Relaxed structures: amorphous SiO2/HfO2 with an oxide layer of 50% B and 50% Ga

Each slab has the added oxide between SiO2 below and HfO2 above. Learned potentials melted, quenched and relaxed it. DFT then relaxed only its middle, for up to 12 steps.

A slab (B4Ga4Hf24O108Si24), relaxed in r2SCAN:
164
Lattice="10.5 0 0 0 10.5 0 0 0 29" pbc="T T F"
O 7.487 4.775 5.419
O 4.785 4.361 5.528
O 6.222 2.207 5.691
O 2.153 3.563 5.888
O 9.976 4.324 5.852
O 9.567 6.902 5.884
Si 6.265 3.812 5.977
O 1.538 8.068 6.104
O 0.274 1.742 6.178
Si 8.825 5.439 6.182
O 8.296 1.01 6.345
O 9.984 9.557 6.273
O 6.051 10.086 6.251
Si 0.625 3.317 6.422
Si 3.409 4.463 6.411
O 2.889 5.972 6.433
O 4.306 8.141 6.508
Si 10.488 8.053 6.622
Si 6.728 1.001 6.675
Si 9.77 0.587 6.766
Si 2.859 7.511 6.873
Si 5.507 8.925 7.254
O 6.395 3.799 7.598
O 8.242 5.737 7.668
O 6.797 7.999 7.692
O 3.838 4.085 7.945
O 0.604 3.731 7.977
O 6.477 1.127 8.303
O 0.049 7.833 8.274
O 9.853 0.628 8.373
Si 7.15 6.618 8.485
O 2.609 7.785 8.456
Si 5.287 4.387 8.607
O 4.895 9.647 8.573
O 5.663 5.964 8.673
O 2.519 2.203 9.249
Si 1.288 8.144 9.319
Si 5.882 0.099 9.427
Si 1.268 3.223 9.385
Si 9.672 1.102 9.916
O 7.647 7.017 9.956
O 5.293 3.769 10.106
O 1.636 9.528 10.076
O 6.969 9.606 10.12
O 0.129 2.392 10.175
O 1.791 4.521 10.224
O 8.189 1.664 10.369
O 0.947 7.069 10.487
O 5.035 0.855 10.552
Ga 3.419 1.558 10.618
Si 6.966 8.167 10.895
O 9.912 10.403 10.967
Si 1.621 5.801 11.191
O 5.423 7.742 11.237
Si 5.438 3.613 11.697
O 3.067 6.323 11.764
Ga 1.748 9.793 11.898
Si 7.909 1.807 11.953
O 2.288 1.173 12.124
O 4.111 2.747 12.169
O 6.805 2.948 12.16
Si 4.089 7.589 12.161
O 7.967 8.249 12.155
O 0.501 5.327 12.275
O 3.289 8.942 12.33
Ga 9.348 9.389 12.345
O 5.442 5.015 12.473
O 7.3 0.469 12.632
O 9.301 2.185 12.704
O 0.503 9.319 13.177
Si 2.908 2.253 13.274
O 8.589 5.651 13.419
Si 10.154 5.266 13.617
O 4.706 7.152 13.637
O 2.199 3.619 13.714
B 7.436 10.17 13.749
Si 5.25 5.673 13.915
O 8.741 9.879 14.123
Si 9.653 2.33 14.284
O 6.345 9.635 14.316
O 10.24 3.858 14.459
B 7.933 6.063 14.523
O 3.306 1.424 14.589
O 0.397 6.24 14.681
O 6.625 5.711 14.808
O 0.215 1.276 14.894
O 4.296 4.778 14.871
O 8.212 2.271 15.016
Ga 0.009 9.951 15.038
Hf 2.084 4.997 15.275
O 8.489 6.706 15.587
O 2.781 6.795 15.599
B 2.587 8.146 15.583
O 1.262 8.6 15.672
O 3.625 8.999 15.653
O 5.277 2.819 16.032
Hf 5.549 9.323 16.047
B 4.56 4.066 16.141
O 3.105 3.704 16.522
Hf 3.218 1.597 16.573
Hf 7.124 2.237 16.601
Hf 10.286 7.25 16.559
O 7.185 0.197 16.726
O 9.684 9.297 16.733
O 0.926 5.352 17.011
O 7.934 4.137 17.125
O 6.183 7.799 17.061
O 4.703 0.334 17.157
O 5.181 4.92 17.161
O 1.779 0.484 17.314
Hf 7.217 6.134 17.287
O 8.905 6.838 17.998
O 8.761 1.794 18.123
Hf 8.517 10.304 18.229
O 1.16 7.636 18.34
O 3.826 2.325 18.591
O 6.358 2.474 18.744
Hf 1.491 9.636 18.729
Hf 4.888 4.004 18.934
Hf 1.329 5.692 18.887
Hf 8.43 3.605 19.009
Hf 5.028 0.752 19.071
O 6.797 4.989 19.347
O 10.145 4.712 19.425
O 3.164 5.084 19.399
O 10.234 10.216 19.397
O 6.801 10.296 19.393
O 3.282 10.196 19.484
O 1.46 3.606 21.104
O 4.963 3.603 21.102
O 8.457 3.605 21.101
O 1.464 8.856 21.108
O 4.958 8.854 21.102
O 8.459 8.854 21.105
O 1.46 0.884 21.3
O 4.958 0.882 21.301
O 8.46 0.881 21.299
O 1.461 6.134 21.299
O 4.96 6.132 21.296
O 8.461 6.133 21.299
Hf 3.21 5.02 21.585
Hf 6.709 5.02 21.585
Hf 10.21 5.021 21.586
Hf 3.209 10.269 21.59
Hf 6.708 10.27 21.587
Hf 10.21 10.271 21.589
Hf 1.46 2.357 22.689
Hf 4.959 2.357 22.689
Hf 8.459 2.357 22.686
Hf 1.462 7.605 22.691
Hf 4.96 7.606 22.687
Hf 8.46 7.606 22.69
O 3.208 1.21 23.116
O 6.71 1.211 23.111
O 10.209 1.212 23.113
O 3.211 3.652 23.061
O 6.71 3.654 23.063
O 10.207 3.653 23.06
O 3.211 6.459 23.111
O 6.71 6.461 23.111
O 10.211 6.46 23.113
O 3.213 8.901 23.067
O 6.707 8.903 23.061
O 10.209 8.902 23.064

A slab (B4Ga4Hf24O108Si24), relaxed in r2SCAN:
164
Lattice="10.5 0 0 0 10.5 0 0 0 29" pbc="T T F"
O 8.751 1.072 5.393
O 0.899 1.515 5.51
O 9.747 3.645 5.601
O 7.981 8.925 5.671
O 6.188 0.344 5.871
O 3.649 1.097 5.925
O 9.071 6.394 5.877
Si 9.928 2.061 5.981
Si 7.746 10.481 6.11
O 7.373 4.471 6.25
Si 8.949 4.845 6.382
Si 2.13 1.106 6.508
Si 8.864 7.868 6.552
O 10.311 8.581 6.631
Si 5.07 1.144 6.723
O 5.533 2.681 6.889
O 1.906 10.106 7.085
Si 6.373 3.944 7.4
O 9.815 1.931 7.61
O 2.064 2.247 7.642
O 8.029 0.079 7.716
O 5.334 5.141 7.741
Si 0.784 9.171 7.768
O 9.45 4.824 7.939
O 8.181 7.773 8.037
O 4.922 0.519 8.223
Si 9.256 0.728 8.549
O 1.421 7.861 8.454
O 7.304 3.575 8.694
O 10.433 10.126 8.78
O 3.167 4.187 8.89
Si 4.35 5.271 9.009
Si 2.384 2.801 9.105
O 3.718 6.763 9.089
Si 8.532 4.476 9.23
Si 7.915 7.43 9.575
Si 2.342 7.381 9.711
Si 4.73 0.942 9.761
O 7.993 5.851 9.843
O 3.374 1.798 9.904
O 8.876 1.039 10.07
O 1.145 3.017 10.077
O 6.027 1.747 10.287
O 6.512 7.806 10.326
O 9.245 3.714 10.411
O 5.128 4.951 10.375
O 9.098 8.193 10.355
O 1.415 6.296 10.48
O 4.608 10.165 10.695
O 2.704 8.496 10.846
Si 0.077 3.359 11.225
Si 9.184 0.872 11.665
Si 6.502 2.054 11.802
Si 3.817 9.267 11.755
O 6.806 3.64 11.941
Si 5.57 4.695 11.892
Si 0.941 6.157 12.027
Si 6.332 7.607 11.954
Si 9.218 8.373 11.957
O 10.263 2.013 12.081
O 0.446 4.611 12.169
O 9.687 9.915 12.177
O 7.731 1.165 12.318
O 10.28 7.251 12.447
O 4.977 8.347 12.42
O 6.106 6.087 12.482
O 7.733 8.14 12.606
O 4.336 3.992 12.725
O 5.236 1.76 12.777
O 2.198 6.44 12.988
O 3.142 10.09 12.979
B 4.288 2.682 13.161
O 3.226 2.144 13.853
Si 3.334 0.544 14.29
Ga 1.873 6.528 14.724
O 4.689 0.241 15.146
O 5.284 3.292 15.213
O 2.06 0.35 15.315
O 8.505 2.046 15.322
O 0.47 5.723 15.318
O 2.624 8.107 15.47
O 0.272 2.939 15.646
O 3.7 6.088 15.569
B 9.435 3.001 15.651
B 3.853 7.487 15.771
Hf 6.938 2.985 16.144
O 8.721 4.176 16.104
O 8.253 7.108 16.064
O 4.922 8.15 16.167
Ga 1.411 1.785 16.392
Ga 9.569 5.866 16.388
Hf 4.117 4.316 16.494
B 7.405 7.666 16.91
Hf 5.317 10.029 16.879
Hf 1.732 9.276 16.998
O 7.188 9.044 17.147
O 2.854 2.775 17.225
O 0.288 7.956 17.209
O 0.503 0.4 17.285
O 5.975 4.465 17.331
O 6.383 1.518 17.471
O 3.419 0.062 17.582
O 6.809 6.975 17.983
O 9.983 5.668 18.234
O 3.393 5.004 18.283
O 3.114 8.192 18.311
O 10.138 2.468 18.541
O 5.379 9.514 19.038
Hf 10.343 7.639 19.085
Hf 10.287 0.567 19.19
Hf 6.423 5.3 19.231
Ga 3.184 6.582 19.182
O 9.002 9.275 19.181
O 1.182 9.397 19.233
Hf 7.125 8.559 19.327
Hf 6.572 2.15 19.396
Hf 3.1 3.086 19.37
O 7.838 3.842 19.361
Hf 10.057 4.122 19.49
Hf 3.312 10.001 19.476
O 5.179 3.716 19.672
O 1.799 1.271 19.812
O 8.301 1.239 19.917
O 4.632 1.341 19.874
O 1.466 3.919 19.918
O 4.965 6.647 19.91
O 1.455 6.724 19.919
O 8.292 6.848 19.934
O 3.167 5.237 21.515
O 6.668 5.238 21.513
O 10.175 5.244 21.518
O 3.169 10.489 21.511
O 6.673 10.487 21.511
O 10.168 10.493 21.513
O 3.17 2.514 21.707
O 6.672 2.514 21.707
O 10.17 2.521 21.704
O 3.17 7.763 21.709
O 6.672 7.764 21.708
O 10.172 7.77 21.707
Hf 1.418 1.403 21.993
Hf 4.92 1.401 21.995
Hf 8.422 1.402 21.996
Hf 1.42 6.651 22.002
Hf 4.92 6.65 21.998
Hf 8.422 6.653 21.997
Hf 3.17 3.986 23.098
Hf 6.671 3.985 23.096
Hf 10.171 3.987 23.099
Hf 3.171 9.237 23.095
Hf 6.672 9.237 23.096
Hf 10.171 9.239 23.097
O 1.419 0.032 23.466
O 4.92 0.029 23.467
O 8.419 0.03 23.471
O 1.419 2.838 23.522
O 4.921 2.837 23.521
O 8.422 2.838 23.524
O 1.421 5.28 23.478
O 4.919 5.279 23.471
O 8.418 5.279 23.468
O 1.421 8.091 23.525
O 4.921 8.089 23.522
O 8.422 8.088 23.524

A slab (B4Ga4Hf24O108Si24), relaxed in r2SCAN:
164
Lattice="10.5 0 0 0 10.5 0 0 0 29" pbc="T T F"
O 8.5 3.417 5.047
O 6.526 1.433 5.565
Si 7.221 2.867 5.967
O 3.839 0.305 6.135
O 5.876 3.805 6.179
Si 9.366 3.855 6.436
Si 5.399 0.698 6.532
O 9.153 5.465 6.589
O 0.466 3.497 6.656
O 6.089 9.77 6.799
O 1.533 9.385 6.986
Si 2.679 0.043 7.283
O 8.234 2.994 7.319
O 3.312 3.668 7.28
O 7.688 7.738 7.377
O 1.906 1.447 7.515
Si 4.943 3.433 7.49
Si 1.785 3.06 7.582
O 5.182 1.82 7.722
Si 8.811 6.591 7.71
O 10.291 7.312 7.902
Si 6.584 8.789 7.967
Si 1.046 8.331 8.165
O 2.461 7.602 8.608
O 5.242 8.067 8.589
O 3.459 9.999 8.629
O 5.672 4.279 8.67
O 8.081 5.749 8.907
O 7.314 9.8 9.016
O 1.367 3.552 9.078
Si 3.756 8.474 9.161
O 0.505 9.265 9.379
Si 6.999 4.717 9.571
O 7.935 3.476 9.984
Si 7.621 10.062 10.583
O 8.169 1.05 10.733
Si 1.164 3.333 10.657
O 10.345 2.4 10.814
O 3.746 8.344 10.759
Si 10.371 8.848 10.8
O 6.415 5.383 10.919
Si 8.732 2.53 10.987
O 0.177 7.285 11.012
O 8.778 9.002 10.973
O 0.733 4.745 11.277
O 2.516 2.768 11.374
O 6.368 9.888 11.61
O 0.626 9.797 11.843
Si 0.854 6.18 11.951
O 2.416 6.496 12.15
Si 3.619 7.562 12.168
O 4.472 1.081 12.258
O 8.388 3.036 12.505
Si 6.086 5.633 12.479
O 4.979 6.808 12.539
Si 3.166 1.988 12.668
Si 5.739 0.241 12.857
Si 0.563 0.221 13.135
O 1.917 1.093 13.185
O 5.508 4.298 13.16
O 9.639 0.989 13.296
O 0.023 6.164 13.343
O 7.384 6.168 13.27
O 3.332 8.629 13.342
O 6.935 1.122 13.525
Si 8.348 1.906 13.673
O 3.742 2.921 13.861
B 4.994 3.478 14.14
O 5.225 9.82 14.104
B 4.161 9 14.364
O 0.519 9.721 14.424
Ga 8.159 6.912 14.627
Si 0.319 5.805 14.901
O 8.046 8.619 15.145
O 8.489 2.537 15.187
O 0.762 4.29 15.166
O 5.64 3.197 15.293
O 1.35 6.878 15.466
O 0.691 1.602 15.609
O 9.304 5.886 15.612
O 3.879 8.609 15.639
Si 0.379 0.069 15.79
B 8.92 8.966 16.123
O 9.287 10.352 16.323
Hf 10.23 3.162 16.399
Ga 7.013 3.063 16.48
O 4.856 6.651 16.559
B 3.889 7.593 16.55
O 1.483 9.856 16.744
Ga 1.11 7.974 16.858
O 9.608 8.112 16.896
O 8.51 3.954 17.318
O 2.929 7.564 17.597
O 7.089 1.641 17.845
O 6.105 3.937 17.939
O 0.001 1.78 18.058
O 0.378 4.351 18.082
O 3.682 1.811 18.236
Hf 9.096 5.799 18.237
O 7.239 6.569 18.198
Hf 5.33 5.722 18.258
O 0.48 6.813 18.295
O 7.096 9.646 18.277
O 3.73 9.874 18.316
O 3.447 4.831 18.435
Hf 8.826 0.403 18.587
Hf 1.973 0.511 18.566
Hf 5.387 0.534 18.631
O 0.115 9.878 18.743
Ga 1.893 5.723 18.884
Hf 7.073 3.201 19.648
O 5.243 7.26 19.628
Hf 0.08 3.107 19.725
Hf 3.641 3.21 19.719
Hf 7.145 8.235 19.709
O 8.975 7.224 19.82
Hf 3.614 8.448 19.759
O 1.826 2.024 19.915
O 8.758 1.958 19.901
Hf 0.183 8.283 19.884
O 5.473 1.97 20.018
O 8.852 4.558 19.985
O 2.023 7.232 20.1
O 5.418 4.534 20.224
O 5.4 9.744 20.237
O 2.017 9.805 20.232
O 1.752 4.471 20.278
O 8.705 9.707 20.257
O 3.615 3.349 21.878
O 0.117 3.357 21.876
O 7.111 3.353 21.881
O 0.116 8.606 21.877
O 3.616 8.601 21.869
O 7.116 8.604 21.873
O 0.117 0.633 22.063
O 3.617 0.628 22.071
O 7.118 0.632 22.066
O 0.115 5.883 22.074
O 3.616 5.875 22.065
O 7.117 5.879 22.068
Hf 1.863 4.764 22.36
Hf 5.366 4.76 22.359
Hf 8.867 4.767 22.361
Hf 1.866 10.015 22.355
Hf 5.368 10.014 22.355
Hf 8.867 10.016 22.356
Hf 0.118 2.1 23.458
Hf 3.617 2.098 23.462
Hf 7.117 2.098 23.461
Hf 3.617 7.348 23.453
Hf 0.117 7.354 23.462
Hf 7.117 7.351 23.456
O 1.863 3.392 23.834
O 5.362 3.393 23.838
O 8.868 3.392 23.831
O 1.869 8.643 23.828
O 5.366 8.643 23.827
O 8.866 8.645 23.829
O 1.865 0.95 23.884
O 8.868 0.95 23.884
O 5.37 0.951 23.883
O 1.869 6.202 23.885
O 5.366 6.202 23.879
O 8.864 6.203 23.89

A slab (B4Ga4Hf24O108Si24), relaxed in r2SCAN:
164
Lattice="10.5 0 0 0 10.5 0 0 0 28" pbc="T T F"
O 1.021 2.878 5.112
O 8.848 3.365 5.092
O 9.662 0.844 5.243
O 8.934 8.699 5.24
O 3.728 3.622 5.278
O 1.872 5.429 5.299
O 8.555 5.945 5.322
O 5.6 1.878 5.58
Si 10.038 2.383 5.632
O 6.349 4.383 5.574
Si 2.183 3.877 5.708
Si 7.954 4.515 5.838
O 3.03 7.819 5.926
Si 5.149 3.364 6.026
Si 9.135 7.288 6.041
Si 8.817 10.15 5.974
O 4.617 9.996 6.095
O 7.244 10.468 6.091
O 0.26 7.228 6.219
Si 1.817 6.752 6.254
Si 5.798 0.552 6.471
Si 4.233 8.568 6.761
O 5.679 7.827 6.956
O 10.024 2.492 7.26
O 2.139 3.711 7.329
O 8.223 7.359 7.4
O 8.171 4.303 7.454
O 9.385 9.998 7.476
O 4.959 3.397 7.654
O 2.187 6.271 7.766
O 5.723 0.973 8.053
Si 6.803 7.678 8.125
Si 9.48 3.697 8.202
O 0.044 4.913 8.305
O 3.749 8.803 8.275
O 1.15 9.013 8.273
Si 1.66 4.864 8.361
Si 5.305 2.337 8.838
Si 10.202 9.527 8.757
O 6.296 6.379 8.965
O 6.906 8.906 9.171
Si 2.476 8.956 9.205
O 10.371 0.304 9.746
O 3.947 2.117 9.676
O 9.388 3.106 9.66
O 9.347 8.552 9.8
O 6.44 2.813 9.915
O 2.21 4.545 9.855
O 2.778 10.284 10.033
O 2.223 7.794 10.268
Si 7.86 8.656 10.496
Si 3.008 1.235 10.614
Si 6.023 6.48 10.555
O 1.534 1.894 10.798
O 4.663 7.252 10.914
O 7.359 7.218 11.138
Si 0.275 0.888 11.185
Si 9.576 3.408 11.232
O 5.792 5.025 11.163
Si 6.672 3.686 11.278
Si 1.954 4.549 11.468
Si 3.154 7.328 11.497
O 8.209 4.173 11.574
O 0.349 4.308 11.711
O 7.532 9.689 11.686
O 9.66 1.899 11.824
O 2.427 5.985 12.01
O 3.6 1.13 12.123
O 0.662 10.339 12.33
O 2.89 3.611 12.439
O 6.231 2.989 12.637
O 3.214 8.344 12.717
Si 3.17 2.234 13.243
Ga 6.816 9.308 13.331
O 6.304 0.541 14.047
Ga 1.074 0.258 14.059
O 5.759 8.033 14.118
O 1.921 1.865 14.187
Ga 6.105 3.83 14.228
B 4.99 0.872 14.323
O 4.489 2.207 14.263
O 9.141 2.942 14.326
O 8.328 9.568 14.363
O 7.326 5.333 14.602
Hf 3.433 8.563 14.624
O 4.095 10.404 14.61
Hf 8.292 1.208 14.855
O 4.92 5.127 14.91
O 2.853 6.189 14.879
O 10.161 6.683 14.932
O 1.437 9.05 14.861
Hf 9.203 4.719 15.08
O 10.158 0.411 15.205
B 3.664 5.226 15.428
Hf 9.81 8.736 15.419
O 6.782 2.669 15.484
Ga 1.226 6.134 15.727
Hf 6.189 6.809 15.698
O 0.637 4.396 15.964
O 7.922 7.556 16.296
O 4.419 7.977 16.297
O 3.314 4.466 16.538
O 8.307 1.176 16.894
O 8.48 4.414 16.93
O 2.497 1.031 17.103
Hf 1.895 2.918 17.115
O 1.733 7.241 17.125
O 9.684 9.151 17.287
Hf 7.251 2.837 17.407
O 5.438 6.07 17.619
B 2.249 0.087 18.077
O 0.184 2.708 18.057
B 1.823 6.455 18.218
O 6.239 8.626 18.247
O 5.575 3.127 18.28
Hf 4.422 8.104 18.301
Hf 8.164 8.173 18.273
Hf 9.714 0.789 18.489
Hf 4.373 4.588 18.515
O 0.851 5.579 18.52
O 0.995 0.007 18.598
Hf 9.669 4.575 18.627
O 3.219 9.726 18.605
O 2.823 3.295 18.816
O 3.043 6.446 18.942
O 8.497 6.284 18.977
O 8.422 2.863 19.054
O 8.3 10.023 19.121
O 4.351 1.137 20.678
O 9.598 1.134 20.658
O 4.349 4.635 20.677
O 9.598 4.629 20.662
O 4.351 8.131 20.676
O 9.599 8.134 20.66
O 1.823 1.133 20.865
O 7.07 1.13 20.862
O 1.824 4.629 20.868
O 7.069 4.631 20.855
O 1.825 8.134 20.867
O 7.07 8.13 20.852
Hf 8.187 2.881 21.14
Hf 8.189 6.38 21.14
Hf 8.187 9.88 21.139
Hf 2.941 2.881 21.163
Hf 2.942 6.382 21.161
Hf 2.939 9.883 21.16
Hf 0.346 1.13 22.248
Hf 0.35 8.131 22.248
Hf 5.606 1.129 22.259
Hf 0.35 4.628 22.25
Hf 5.606 4.63 22.257
Hf 5.608 8.128 22.255
O 4.312 2.885 22.637
O 9.556 2.88 22.615
O 4.31 6.382 22.636
O 9.557 6.381 22.614
O 4.31 9.883 22.632
O 9.554 9.886 22.614
O 1.498 2.878 22.684
O 6.754 2.881 22.673
O 1.497 6.381 22.677
O 6.755 6.38 22.671
O 1.496 9.881 22.681
O 6.754 9.875 22.673

A slab (B4Ga4Hf24O108Si24), relaxed in r2SCAN:
164
Lattice="10.5 0 0 0 10.5 0 0 0 28" pbc="T T F"
O 0.058 4.29 5.042
O 0.013 8.662 5.034
O 8.322 10.027 5.113
O 9.067 2.102 5.151
O 1.52 6.485 5.285
O 8.272 7.332 5.308
O 6.614 1.457 5.432
O 2.605 4.09 5.407
O 2.578 8.879 5.374
O 8.034 4.657 5.504
Si 9.26 3.594 5.711
Si 9.034 8.709 5.684
Si 8.101 0.973 5.787
Si 1.323 4.971 5.782
Si 1.286 8.006 5.762
O 4.821 10.1 5.797
O 4.25 2.17 5.891
O 4.728 7.453 5.928
O 4.949 4.838 6.23
Si 3.943 8.838 6.224
Si 5.319 1.043 6.287
Si 3.852 3.66 6.319
Si 8.076 6.075 6.311
Si 5.199 6.271 6.934
O 6.773 6.34 7.195
O 9.481 3.463 7.328
O 9.126 8.83 7.308
O 8.233 0.871 7.41
O 1.112 4.947 7.41
O 9.29 6.03 7.393
O 1.049 8.034 7.375
O 3.565 8.89 7.803
O 5.707 0.946 7.877
O 3.523 3.583 7.88
Si 10.117 4.784 8.032
Si 10.39 8.672 8.311
O 4.507 6.543 8.381
O 0.209 10.249 8.517
Si 7.152 0.854 8.629
O 1.491 1.993 8.656
Si 3.001 2.45 9.022
Si 4.258 8.065 9.007
O 5.772 8.38 9.449
O 7.658 10.088 9.426
Si 0.595 0.92 9.518
O 3.649 0.968 9.528
O 7.358 2.162 9.564
O 10.232 4.824 9.609
O 10.314 8.027 9.834
O 3.367 8.745 10.207
O 9.851 1.644 10.268
O 3.013 3.26 10.418
Si 6.817 9.136 10.383
Si 3.059 10.334 10.613
O 1.472 0.198 10.682
Si 8.444 2.248 10.775
Si 9.904 4.726 11.186
O 7.838 8.302 11.208
O 8.61 3.763 11.302
O 5.935 10.194 11.32
O 4.597 4.917 11.43
Si 10.374 7.659 11.438
O 5.353 2.39 11.498
Si 4.083 3.396 11.598
O 9.523 6.243 11.706
O 1.423 7.292 11.835
O 7.77 1.422 12.015
O 0.637 4.12 11.977
O 6.488 6.257 11.96
Si 6.177 1.135 12.1
O 3.53 10.437 12.153
B 5.449 5.54 12.291
O 9.837 8.548 12.732
Ga 4.727 9.288 12.92
Hf 7.715 7.481 13.039
O 3.364 3.09 13.054
Si 2.247 7.232 13.232
O 3.739 7.779 13.207
Ga 1.671 3.932 13.4
O 5.607 0.858 13.579
O 6.269 8.629 13.587
O 5.178 5.254 13.66
O 2.447 5.659 13.76
O 1.414 7.933 14.434
O 7.339 5.947 14.467
B 6.255 5.064 14.635
Hf 4.555 2.054 14.835
O 6.377 3.633 14.847
Hf 10.306 8.977 14.811
O 0.972 3.529 14.984
Ga 3.846 5.372 15.013
O 8.547 8.06 15.012
O 2.948 0.897 15.1
O 0.551 0.397 15.508
B 1.79 1.018 15.753
O 3.615 3.636 15.758
O 5.552 5.597 15.939
O 5.816 1.559 16.301
Hf 7.109 7.112 16.288
O 2.99 5.858 16.626
O 6.267 9.025 16.642
O 0.279 8.415 16.665
Hf 6.762 3.533 16.842
Hf 1.715 3.942 16.764
O 1.689 1.804 16.925
O 7.99 5.114 16.872
Ga 6.998 0.263 17.009
O 0.522 5.533 17.135
O 8.846 10.227 17.062
O 3.266 8.734 17.274
O 8.119 2.108 17.365
Hf 1.841 7.364 17.415
Hf 10.308 1.158 17.49
O 8.445 7.338 17.77
O 10.062 3.116 18.109
O 5.539 7.007 18.087
Hf 4.267 5.411 18.345
Hf 9.394 5.523 18.331
Hf 4.939 8.908 18.308
O 5.575 3.864 18.401
Hf 9.649 8.801 18.388
B 8.704 2.667 18.622
O 6.287 0.081 18.699
O 2.605 4.027 18.698
O 0.584 10.296 18.679
O 0.369 7.316 18.962
O 8.057 3.845 19.079
O 2.868 6.734 19.15
O 8.672 1.529 19.602
O 3.629 9.64 19.92
O 0.662 1.861 20.063
O 0.209 5.058 20.075
O 8.532 6.21 20.16
O 8.704 9.04 20.215
O 5.115 5.424 20.276
O 6.019 8.798 20.357
Hf 1.623 3.593 20.521
Hf 6.607 3.905 20.542
Hf 7.049 0.144 20.625
Hf 1.908 0.247 20.557
O 5.912 1.983 20.697
Hf 1.514 6.854 20.779
O 1.056 8.823 20.893
O 2.935 2.143 21.049
Hf 7.186 7.327 21.304
Hf 9.606 1.828 21.467
O 2.551 5.049 21.528
O 8.24 3.324 21.589
Hf 9.395 5.136 21.684
Hf 4.394 8.963 21.76
Hf 9.779 9.107 21.926
O 7.117 5.399 21.991
O 3.098 7.377 21.986
O 8.429 0.285 22.133
O 0.427 0.379 22.078
Hf 4.521 1.734 22.13
O 0.202 3.517 22.11
Hf 4.405 5.637 22.091
O 10.478 6.796 22.17
O 3.2 0.026 22.29
O 5.713 0.044 22.25
O 5.483 7.349 22.524
O 4.852 3.684 22.605
O 8.245 8.085 22.697

A slab (B4Ga4Hf24O108Si24), relaxed in r2SCAN:
164
Lattice="10.5 0 0 0 10.5 0 0 0 29" pbc="T T F"
O 4.976 3.59 5.45
O 7.311 4.863 5.501
O 5.118 6.359 5.51
O 6.064 8.851 5.562
O 5.819 0.955 5.651
O 8.28 0.032 5.782
O 0.345 1.408 5.828
O 8.697 2.614 5.756
O 3.318 1.573 5.928
Si 5.746 4.946 5.966
Si 4.845 2.131 6.202
Si 5.002 7.804 6.239
O 3.46 8.271 6.165
Si 6.719 10.214 6.186
Si 9.296 1.217 6.332
Si 8.514 4.124 6.313
O 9.864 5.05 6.259
Si 1.825 1.175 6.506
O 1.703 10.051 6.511
O 1.164 7.209 6.717
Si 2.095 8.552 6.991
Si 0.31 5.913 7.291
O 5.679 4.941 7.599
O 5.481 2.404 7.712
O 1.847 2.175 7.794
O 7.958 3.794 7.81
O 5.318 7.782 7.839
O 6.62 9.999 7.824
O 9.252 0.925 7.961
O 1.253 4.799 8.023
Si 6.4 3.652 8.283
O 9.771 6.56 8.316
O 2.117 8.838 8.59
Si 1.799 3.466 8.772
Si 5.643 9.071 8.773
O 8.858 8.914 8.99
O 4.357 10.012 9.091
Si 8.977 0.037 9.294
O 3.157 3.903 9.595
Si 9.393 7.488 9.555
Si 2.872 9.766 9.674
O 6.509 3.577 9.85
O 0.811 2.859 9.962
O 2.28 0.703 10.058
O 10.246 0.351 10.228
O 7.677 0.516 10.183
O 6.068 8.437 10.202
O 8.268 6.621 10.326
O 0.119 7.736 10.591
Si 0.921 1.378 10.667
O 3.391 6.211 10.868
O 2.85 8.892 10.997
Si 3.458 4.594 11.051
Si 6.404 3.683 11.433
O 4.901 4.204 11.706
Si 7.275 0.697 11.753
Si 3.126 7.531 11.78
Si 5.95 8.443 11.827
Si 8.09 6.274 11.897
O 6.64 2.18 12.029
O 7.483 4.761 12.019
O 2.389 4.132 12.149
Si 0.212 7.621 12.215
O 6.24 10.008 12.217
O 0.943 1.413 12.28
O 7.034 7.389 12.434
O 4.559 7.891 12.488
O 9.558 6.502 12.61
O 1.751 7.273 12.62
O 8.594 0.556 12.671
O 10.357 9.052 12.88
B 2.123 3.992 13.489
Si 9.309 10.005 13.673
O 1.469 5.016 14.113
Hf 1.366 1.248 14.201
O 2.462 2.886 14.19
O 8.183 9.039 14.285
O 2.423 10.116 14.343
O 9.963 3.959 14.719
B 8.574 3.893 14.812
B 0.302 5.07 14.795
O 7.899 5.086 14.794
O 10.079 0.32 14.87
O 8.011 2.646 14.885
Ga 6.268 5.354 15.45
Ga 6.41 2.063 15.46
O 5.883 0.232 15.625
O 5.368 3.687 15.618
O 0.088 6.188 15.551
O 5.725 7.146 15.653
Hf 6.991 8.876 15.757
Ga 2.086 9.731 16.044
O 1.449 1.024 16.496
O 8.233 7.632 16.996
O 0.623 8.873 17.042
O 8.251 10.082 17.025
O 3.382 9.157 17.206
Hf 10.126 0.354 17.324
Hf 10.133 6.939 17.271
O 3.832 1.944 17.429
O 6.38 2.009 17.364
O 6.314 5.34 17.371
O 9.563 2.329 17.646
O 5.921 8.905 17.596
Hf 5.082 0.279 17.729
O 9.519 4.954 17.698
O 3.727 5.396 17.663
Hf 4.988 3.679 17.783
Hf 5.045 7.028 17.78
B 10.014 3.665 18.274
O 0.98 3.644 18.562
O 1.336 6.825 18.567
Hf 2.339 1.815 18.784
Hf 7.685 8.902 18.808
O 1.136 0.154 18.876
Hf 7.755 1.895 18.887
Ga 2.272 5.182 18.929
Hf 7.751 5.421 18.881
Hf 2.203 8.778 18.871
O 6.491 0.245 19.16
O 6.527 3.675 19.176
O 6.507 7.069 19.169
O 9.049 0.143 19.273
O 3.679 0.182 19.299
O 3.535 3.581 19.339
O 9.079 7.216 19.288
O 3.78 7.502 19.303
O 9.071 3.622 19.428
O 2.563 1.919 20.965
O 7.814 1.914 20.964
O 2.566 5.411 20.959
O 7.813 5.416 20.959
O 2.563 8.928 20.957
O 7.812 8.927 20.956
O 5.089 1.913 21.153
O 10.339 1.917 21.163
O 5.087 5.41 21.16
O 10.336 5.414 21.157
O 5.086 8.913 21.157
O 10.337 8.918 21.153
Hf 3.97 0.164 21.445
Hf 9.22 0.167 21.448
Hf 3.976 7.162 21.447
Hf 9.224 7.167 21.444
Hf 3.971 3.66 21.45
Hf 9.223 3.663 21.451
Hf 6.554 1.911 22.546
Hf 1.308 5.414 22.542
Hf 6.559 5.41 22.545
Hf 1.307 8.918 22.541
Hf 6.559 8.915 22.542
Hf 1.307 1.915 22.551
O 2.597 0.167 22.919
O 7.846 0.163 22.92
O 2.599 3.665 22.923
O 7.846 3.665 22.919
O 2.6 7.167 22.912
O 7.851 7.168 22.913
O 0.155 0.164 22.974
O 5.403 0.164 22.971
O 0.158 3.668 22.977
O 5.406 3.659 22.975
O 0.161 7.166 22.965
O 5.412 7.161 22.971
